Relaxed structures from a DFT study of these cases:
- a single Ir adatom on bare Ge(100), with buckled dimers (p(2×2))
- a 2-atom Ir cluster on bare Ge(100), with buckled dimers (p(2×2))
- a 3-atom Ir cluster on bare Ge(100), with buckled dimers (p(2×2))

They can include metastable forms and reference structures, such as a clean host or a free molecule. Learned potentials proposed many of the starting structures, and made any amorphous part.

A slab (Ge56H16Ir3), relaxed in PBEsol with the first 32 atoms held:
75
Lattice="11.3135 0 0 0 11.3135 0 0 0 28.2" pbc="T T F"
H 3.683 0.842 2.007
H 9.322 0.855 2
H 4.815 1.974 2.007
H 10.459 1.992 2
H 0.855 3.665 2
H 6.499 3.683 2.007
H 1.992 4.802 2
H 7.63 4.815 2.007
H 3.665 6.512 2
H 9.34 6.499 2.007
H 4.802 7.648 2
H 10.472 7.63 2.007
H 0.842 9.34 2.007
H 6.512 9.322 2
H 1.974 10.472 2.007
H 7.648 10.459 2
Ge 2.828 0 2.938
Ge 8.485 0 2.938
Ge 0 2.828 2.938
Ge 5.657 2.828 2.938
Ge 2.828 5.657 2.938
Ge 8.485 5.657 2.938
Ge 0 8.485 2.938
Ge 5.657 8.485 2.938
Ge 1.414 1.414 4.352
Ge 7.071 1.414 4.352
Ge 4.243 4.242 4.352
Ge 9.899 4.242 4.352
Ge 1.414 7.071 4.352
Ge 7.071 7.071 4.352
Ge 4.243 9.899 4.352
Ge 9.899 9.899 4.352
Ge 5.625 0.03 5.748
Ge 8.504 8.49 5.736
Ge 2.806 2.826 5.795
Ge 8.47 2.881 5.785
Ge 5.661 5.625 5.772
Ge 11.307 5.667 5.803
Ge 2.838 8.45 5.756
Ge 0.063 11.271 5.783
Ge 10.103 1.59 7.12
Ge 7.096 9.938 7.086
Ge 4.216 1.384 7.204
Ge 1.424 4.267 7.25
Ge 4.181 6.973 7.181
Ge 9.841 7.09 7.198
Ge 1.497 9.862 7.217
Ge 7.065 4.278 7.261
Ge 8.453 0.366 8.374
Ge 5.677 8.439 8.45
Ge 5.645 2.774 8.626
Ge 0.016 8.486 8.635
Ge 8.316 5.877 8.73
Ge 3.078 11.051 8.726
Ge 0.036 2.92 8.787
Ge 2.838 5.612 8.776
Ir 7.344 10.143 9.729
Ge 1.599 1.369 10.026
Ge 9.715 4.324 10.107
Ge 1.195 6.872 10.136
Ge 6.975 1.395 10.245
Ge 4.166 4.061 10.178
Ir 4.642 9.608 10.313
Ge 9.638 9.569 10.258
Ir 6.86 7.461 10.364
Ge 6.344 5.116 10.808
Ge 2.388 8.951 10.778
Ge 0.481 10.617 10.776
Ge 4.716 0.582 11.072
Ge 9.144 7.277 11.169
Ge 7.943 3.331 11.625
Ge 3.093 2.409 11.79
Ge 10.98 5.704 11.822
Ge 4.831 7.519 11.835
Ge 6.684 9.568 12.037

A slab (Ge56H16Ir3), relaxed in rev-vdW-DF2 with the first 32 atoms held:
75
Lattice="11.3135 0 0 0 11.3135 0 0 0 28.2" pbc="T T F"
H 3.683 0.842 2.007
H 9.322 0.855 2
H 4.815 1.974 2.007
H 10.459 1.992 2
H 0.855 3.665 2
H 6.499 3.683 2.007
H 1.992 4.802 2
H 7.63 4.815 2.007
H 3.665 6.512 2
H 9.34 6.499 2.007
H 4.802 7.648 2
H 10.472 7.63 2.007
H 0.842 9.34 2.007
H 6.512 9.322 2
H 1.974 10.472 2.007
H 7.648 10.459 2
Ge 2.828 0 2.938
Ge 8.485 0 2.938
Ge 0 2.828 2.938
Ge 5.657 2.828 2.938
Ge 2.828 5.657 2.938
Ge 8.485 5.657 2.938
Ge 0 8.485 2.938
Ge 5.657 8.485 2.938
Ge 1.414 1.414 4.352
Ge 7.071 1.414 4.352
Ge 4.243 4.242 4.352
Ge 9.899 4.242 4.352
Ge 1.414 7.071 4.352
Ge 7.071 7.071 4.352
Ge 4.243 9.899 4.352
Ge 9.899 9.899 4.352
Ge 5.625 0.027 5.779
Ge 2.807 2.825 5.828
Ge 8.469 2.886 5.812
Ge 5.66 5.626 5.798
Ge 11.308 5.664 5.836
Ge 2.836 8.453 5.79
Ge 8.504 8.488 5.767
Ge 0.065 11.269 5.815
Ge 7.082 9.92 7.147
Ge 10.103 1.593 7.169
Ge 4.188 6.98 7.236
Ge 4.222 1.383 7.266
Ge 1.426 4.266 7.312
Ge 7.067 4.288 7.315
Ge 9.837 7.088 7.258
Ge 1.503 9.868 7.288
Ge 8.428 0.369 8.43
Ge 5.674 8.427 8.572
Ge 5.659 2.77 8.706
Ge 0.021 8.473 8.72
Ge 8.297 5.897 8.821
Ge 3.094 11.049 8.827
Ge 0.022 2.923 8.874
Ge 2.851 5.613 8.854
Ir 7.358 10.141 9.836
Ge 1.603 1.385 10.143
Ge 9.687 4.325 10.22
Ge 1.201 6.856 10.249
Ge 4.186 4.068 10.288
Ge 6.985 1.4 10.372
Ge 9.657 9.565 10.371
Ir 6.87 7.45 10.507
Ir 4.649 9.605 10.462
Ge 6.37 5.098 11.016
Ge 2.388 8.946 10.953
Ge 0.478 10.646 10.973
Ge 4.719 0.585 11.261
Ge 9.159 7.283 11.363
Ge 7.999 3.281 11.855
Ge 3.068 2.452 11.955
Ge 11.009 5.653 11.982
Ge 4.863 7.54 12.042
Ge 6.744 9.625 12.187
